Relaxed structures from a DFT study of Sb on Ga's site in free-standing monolayer GaS

They can include metastable forms and reference structures, such as a clean host or a free molecule. Learned potentials proposed many of the starting structures, and made any amorphous part.

A slab (Ga71S72Sb), relaxed in rev-vdW-DF2:
144
Lattice="21.6599 0 0 -10.83 18.7581 0 0 0 21" pbc="T T F"
S -0.004 2.219 7.74
S 8.906 17.652 7.739
S 18.021 2.101 7.848
S 10.8 2.085 7.942
S 14.406 2.091 7.891
S 1.819 5.218 7.941
S 12.612 5.223 7.926
S 16.222 5.237 7.891
S -1.826 5.272 7.872
S -3.626 8.372 7.917
S 0.002 8.355 7.924
S 14.424 8.362 7.941
S 1.803 11.465 7.942
S 3.595 14.579 7.924
S 7.22 14.574 7.94
S 1.767 17.712 7.917
S 5.351 17.704 7.872
S 7.196 2.078 7.984
S 5.409 5.188 7.979
S 9.01 5.21 7.959
S 3.616 8.335 7.952
S 7.22 8.336 7.967
S 10.823 8.349 7.958
S -5.43 11.498 7.965
S -1.817 11.481 7.953
S 5.42 11.459 7.952
S 9.041 11.479 7.978
S 12.628 11.487 7.982
S -3.643 14.609 8.004
S -0.021 14.592 7.953
S -1.843 17.712 7.966
S 3.608 2.011 8.08
S 10.892 14.627 8.079
S -7.27 14.651 8.131
S -5.493 17.729 8.132
S -9.095 17.756 8.112
Ga 21.408 0.145 8.787
Ga -1.817 3.166 8.896
Ga 7.18 18.749 8.895
Ga 10.804 -0.002 9.031
Ga 14.403 0.007 8.986
Ga 1.781 3.127 9.01
Ga 12.613 3.135 9.009
Ga 16.216 3.143 8.96
Ga -0.007 6.266 8.996
Ga 10.817 6.26 9.039
Ga 14.422 6.267 9.009
Ga 18.026 6.282 8.986
Ga -5.426 9.402 9.03
Ga -1.812 9.388 9.021
Ga 1.806 9.382 9.032
Ga -0.003 12.507 9.04
Ga 3.608 12.503 9.032
Ga 1.794 15.633 9.021
Ga 5.399 15.631 8.996
Ga 9.013 15.652 9.008
Ga 7.21 0.007 9.102
Ga 5.412 3.117 9.106
Ga 9.007 3.126 9.055
Ga 7.213 6.249 9.059
Ga 3.615 6.256 9.052
Ga 5.415 9.379 9.051
Ga 9.024 9.386 9.059
Ga 12.626 9.395 9.054
Ga -3.619 12.516 9.069
Ga 7.22 12.5 9.052
Ga 10.837 12.512 9.105
Ga 14.429 12.51 9.101
Ga -1.819 15.634 9.069
Ga -5.416 15.632 9.18
Ga -9.046 15.714 9.303
Ga -7.302 18.734 9.304
Ga 14.433 0.008 11.445
Ga 18.015 0.02 11.354
Ga 16.221 3.14 11.418
Ga 19.819 3.149 11.354
Ga 18.039 6.255 11.445
Sb -10.661 18.665 11.425
Ga 1.833 3.132 11.479
Ga 9.022 3.128 11.516
Ga 12.628 3.133 11.469
Ga 7.217 6.25 11.52
Ga -0.007 6.251 11.455
Ga 3.619 6.251 11.512
Ga 10.825 6.256 11.499
Ga 14.431 6.255 11.469
Ga -5.402 9.362 11.489
Ga -1.798 9.367 11.481
Ga 1.811 9.373 11.492
Ga 5.417 9.378 11.511
Ga 9.026 9.383 11.52
Ga 12.632 9.38 11.515
Ga -3.589 12.486 11.531
Ga 0.015 12.497 11.499
Ga 3.618 12.504 11.492
Ga 7.226 12.499 11.511
Ga -1.778 15.623 11.531
Ga 1.82 15.632 11.481
Ga 5.414 15.638 11.454
Ga 9.035 15.604 11.477
Ga 0.022 18.755 11.49
Ga 5.42 3.108 11.564
Ga -7.183 12.448 11.55
Ga 10.849 12.509 11.563
Ga -5.36 15.6 11.634
Ga -3.543 18.754 11.551
Ga -8.914 15.697 11.811
Ga -7.222 18.628 11.812
S -0.062 2.135 12.539
S 14.446 2.09 12.539
S 18.046 2.086 12.465
S -1.819 5.194 12.517
S 16.243 5.202 12.538
S 5.425 17.736 12.517
S 8.955 17.744 12.538
S 7.243 2.088 12.644
S 10.845 2.085 12.58
S 1.786 5.206 12.569
S 5.413 5.215 12.623
S 9.03 5.214 12.604
S 12.638 5.209 12.572
S -3.598 8.31 12.569
S 0.003 8.318 12.569
S 3.607 8.335 12.598
S 7.218 8.338 12.606
S 10.829 8.331 12.603
S 14.447 8.323 12.58
S -5.372 11.404 12.624
S -1.775 11.435 12.594
S 12.643 11.441 12.643
S 1.82 11.455 12.587
S 5.416 11.467 12.598
S 9.02 11.463 12.622
S 0.04 14.578 12.594
S 3.629 14.596 12.569
S 7.216 14.609 12.568
S -1.732 17.708 12.625
S 1.835 17.719 12.569
S 3.588 2.103 12.655
S -7.125 14.461 12.702
S -3.535 14.546 12.663
S 10.803 14.598 12.654
S -5.256 17.697 12.703
S -8.554 17.442 13.261

A slab (Ga71S72Sb, charge -1, net moment 1 μB), relaxed in rev-vdW-DF2:
144
Lattice="21.6599 0 0 -10.83 18.7581 0 0 0 21" pbc="T T F"
S -0.013 2.265 7.689
S 8.893 17.659 7.759
S 14.406 2.091 7.936
S 18.019 2.09 7.917
S 16.22 5.236 7.936
S -1.83 5.273 7.921
S 5.365 17.709 7.946
S 7.194 2.076 8.024
S 10.8 2.085 7.985
S 1.817 5.219 7.981
S 5.406 5.191 8.019
S 9.008 5.213 8.004
S 12.611 5.226 7.973
S 3.617 8.337 8
S 7.22 8.342 8.015
S -3.625 8.371 7.964
S 0.002 8.357 7.968
S 10.821 8.355 8.008
S 14.422 8.365 7.99
S -5.427 11.493 8.01
S -1.813 11.478 7.998
S 1.807 11.466 7.991
S 5.425 11.468 8.005
S 9.04 11.488 8.031
S 12.625 11.495 8.035
S -3.634 14.602 8.046
S -0.014 14.59 7.999
S 3.602 14.582 7.979
S 7.234 14.594 8.019
S -1.832 17.71 8.006
S 1.775 17.711 7.964
S 3.597 2.012 8.124
S 10.878 14.642 8.148
S -9.056 17.729 8.097
S -5.466 17.718 8.137
S -7.26 14.64 8.168
Ga 21.437 0.177 8.748
Ga -1.798 3.151 8.941
Ga 14.412 0.006 9.04
Ga 16.221 3.139 9.01
Ga -0.004 6.261 9.04
Ga 18.028 6.277 9.034
Ga 7.209 18.739 8.999
Ga 1.741 3.098 9.055
Ga 5.398 3.112 9.144
Ga 9.001 3.123 9.095
Ga 12.616 3.132 9.054
Ga 3.603 6.248 9.096
Ga 7.205 6.25 9.102
Ga 10.815 6.263 9.085
Ga 14.425 6.267 9.055
Ga -5.423 9.401 9.078
Ga -1.809 9.384 9.066
Ga 1.806 9.38 9.078
Ga 5.413 9.386 9.099
Ga 9.022 9.398 9.108
Ga 12.625 9.404 9.103
Ga -7.226 12.516 9.148
Ga -3.617 12.514 9.113
Ga 0 12.506 9.086
Ga 3.612 12.508 9.084
Ga 7.224 12.519 9.111
Ga -1.815 15.633 9.11
Ga 1.801 15.633 9.071
Ga 5.407 15.637 9.067
Ga 9.025 15.71 9.114
Ga -3.624 18.754 9.136
Ga -0.019 18.753 9.074
Ga 10.833 12.531 9.162
Ga -5.413 15.638 9.213
Ga -9.043 15.727 9.346
Ga -7.302 18.721 9.33
Sb -10.443 18.666 11.266
Ga 19.852 3.104 11.408
Ga 14.439 0.004 11.496
Ga 1.759 3.069 11.521
Ga 12.629 3.129 11.513
Ga 16.227 3.131 11.465
Ga -0.002 6.238 11.499
Ga 18.046 6.242 11.49
Ga 10.822 6.258 11.543
Ga 14.434 6.255 11.514
Ga -5.398 9.36 11.536
Ga -1.797 9.361 11.526
Ga 1.807 9.368 11.538
Ga 0.015 12.495 11.544
Ga 3.618 12.506 11.544
Ga 1.821 15.632 11.531
Ga 5.419 15.643 11.526
Ga 7.26 18.733 11.47
Ga 0.022 18.752 11.532
Ga 5.403 3.103 11.599
Ga 9.014 3.124 11.555
Ga 3.6 6.234 11.554
Ga 7.208 6.249 11.562
Ga 5.411 9.381 11.558
Ga 9.023 9.395 11.568
Ga 12.631 9.391 11.563
Ga -7.181 12.459 11.596
Ga -3.59 12.486 11.574
Ga 7.227 12.521 11.568
Ga 10.842 12.535 11.617
Ga -1.78 15.623 11.572
Ga 9.036 15.73 11.59
Ga -3.556 18.743 11.587
Ga -5.367 15.613 11.67
Ga -7.251 18.634 11.828
Ga -8.932 15.718 11.854
S 18.04 2.093 12.506
S -1.815 5.18 12.549
S -0.083 2.068 12.593
S 10.84 2.085 12.619
S 14.441 2.091 12.586
S 1.779 5.192 12.607
S 9.025 5.213 12.643
S 12.635 5.21 12.613
S 16.241 5.202 12.583
S -3.596 8.304 12.612
S 0.001 8.314 12.613
S 3.604 8.328 12.639
S 7.216 8.338 12.649
S 10.827 8.333 12.647
S 14.445 8.325 12.623
S -1.776 11.432 12.637
S 1.817 11.451 12.632
S 5.414 11.465 12.646
S 0.036 14.576 12.637
S 3.619 14.593 12.626
S 7.214 14.61 12.626
S 1.829 17.719 12.615
S 5.41 17.741 12.573
S 3.575 2.1 12.673
S 7.235 2.084 12.675
S 5.408 5.213 12.662
S -5.37 11.403 12.669
S 12.643 11.449 12.687
S 9.019 11.468 12.675
S -7.12 14.466 12.74
S -3.537 14.546 12.698
S 10.803 14.613 12.702
S -5.254 17.695 12.748
S -1.734 17.708 12.662
S 8.953 17.764 12.695
S -8.545 17.444 13.311

A slab (Ga71S72Sb, charge -2), relaxed in rev-vdW-DF2:
144
Lattice="21.6599 0 0 -10.83 18.7581 0 0 0 21" pbc="T T F"
S -0.018 2.315 7.636
S -1.832 5.271 7.949
S 8.931 17.688 7.865
S 7.202 2.077 8.011
S 10.813 2.085 7.995
S 14.418 2.088 7.97
S 18.023 2.058 8.006
S 1.823 5.238 7.972
S 5.411 5.203 8.015
S 9.015 5.219 8.01
S 12.617 5.226 7.996
S 16.225 5.227 7.973
S -3.624 8.365 7.989
S 0.004 8.361 7.985
S 3.625 8.351 8.012
S 7.227 8.356 8.033
S 10.823 8.363 8.033
S 14.423 8.366 8.02
S -5.425 11.487 8.029
S -1.807 11.473 8.016
S 1.818 11.472 8.016
S 5.436 11.487 8.037
S -3.621 14.588 8.05
S 0.004 14.587 8.018
S 3.626 14.593 8.027
S -1.805 17.705 8.003
S 1.799 17.707 7.986
S 3.595 2.02 8.095
S 9.045 11.505 8.072
S 12.617 11.506 8.072
S 7.268 14.63 8.133
S -9.008 17.692 8.054
S -5.406 17.688 8.055
S 5.411 17.719 8.058
S -7.259 14.632 8.192
S 10.856 14.666 8.242
Ga -0.109 0.235 8.742
Ga -1.779 3.14 8.968
Ga 1.732 3.09 9.041
Ga 14.423 0.007 9.09
Ga 5.392 3.109 9.123
Ga 9.001 3.12 9.093
Ga 12.624 3.128 9.075
Ga 16.228 3.13 9.064
Ga 0.007 6.257 9.054
Ga 3.602 6.252 9.099
Ga 7.206 6.255 9.106
Ga 10.817 6.266 9.101
Ga 14.43 6.265 9.083
Ga 18.034 6.272 9.066
Ga -5.418 9.401 9.103
Ga -1.805 9.382 9.087
Ga 1.81 9.382 9.095
Ga 5.417 9.399 9.117
Ga 9.025 9.412 9.136
Ga 12.625 9.414 9.132
Ga -3.612 12.511 9.128
Ga 0.005 12.506 9.105
Ga 3.622 12.516 9.121
Ga -1.807 15.631 9.115
Ga 1.814 15.634 9.103
Ga -3.619 18.741 9.117
Ga -0.004 18.748 9.083
Ga -7.22 12.518 9.175
Ga 7.234 12.534 9.169
Ga 10.831 12.548 9.221
Ga -5.403 15.649 9.208
Ga 5.42 15.642 9.163
Ga 7.268 18.727 9.164
Ga 9.05 15.778 9.278
Ga -7.245 18.698 9.283
Ga -9.032 15.749 9.389
Sb -10.322 18.717 11.212
Ga 19.861 3.075 11.438
Ga 1.733 3.024 11.499
Ga 12.627 3.125 11.535
Ga 16.227 3.116 11.517
Ga 0.01 6.228 11.513
Ga 18.052 6.231 11.522
Ga 14.437 6.253 11.542
Ga -1.797 9.359 11.546
Ga 0.005 18.746 11.54
Ga 3.582 18.754 11.54
Ga 5.392 3.098 11.578
Ga 9.004 3.119 11.552
Ga 3.587 6.224 11.558
Ga 7.203 6.249 11.565
Ga 10.819 6.258 11.559
Ga -5.394 9.36 11.561
Ga 1.805 9.362 11.555
Ga 5.404 9.378 11.576
Ga 9.022 9.403 11.596
Ga 12.631 9.4 11.592
Ga -7.178 12.466 11.622
Ga -3.595 12.491 11.589
Ga 0.009 12.492 11.564
Ga 3.613 12.503 11.583
Ga 7.214 12.518 11.621
Ga -1.791 15.625 11.577
Ga 1.813 15.629 11.565
Ga 5.414 15.636 11.62
Ga -3.596 18.726 11.573
Ga 10.834 12.555 11.674
Ga -5.378 15.65 11.672
Ga 7.307 18.674 11.658
Ga 9.031 15.834 11.768
Ga -7.386 18.671 11.762
Ga -8.946 15.744 11.902
S -0.078 2.026 12.595
S 10.826 2.084 12.625
S 14.423 2.092 12.627
S 18.041 2.109 12.567
S -1.803 5.172 12.566
S 1.782 5.187 12.613
S 9.02 5.209 12.645
S 12.63 5.21 12.632
S 16.239 5.205 12.617
S -3.593 8.3 12.636
S 0 8.31 12.627
S 3.601 8.317 12.649
S 14.446 8.326 12.647
S 1.79 17.716 12.648
S 5.34 17.741 12.643
S 3.57 2.111 12.651
S 7.224 2.078 12.654
S 5.407 5.207 12.653
S 7.213 8.332 12.661
S 10.827 8.33 12.668
S -5.365 11.401 12.691
S -1.782 11.431 12.653
S 1.805 11.442 12.655
S 5.396 11.442 12.684
S 9.016 11.459 12.721
S 12.649 11.45 12.721
S -7.108 14.473 12.748
S -3.548 14.555 12.697
S 0.018 14.573 12.654
S 3.588 14.577 12.68
S 7.19 14.567 12.699
S -5.289 17.716 12.733
S -1.758 17.711 12.655
S 10.817 14.616 12.772
S 8.737 17.656 13.075
S -8.503 17.431 13.364
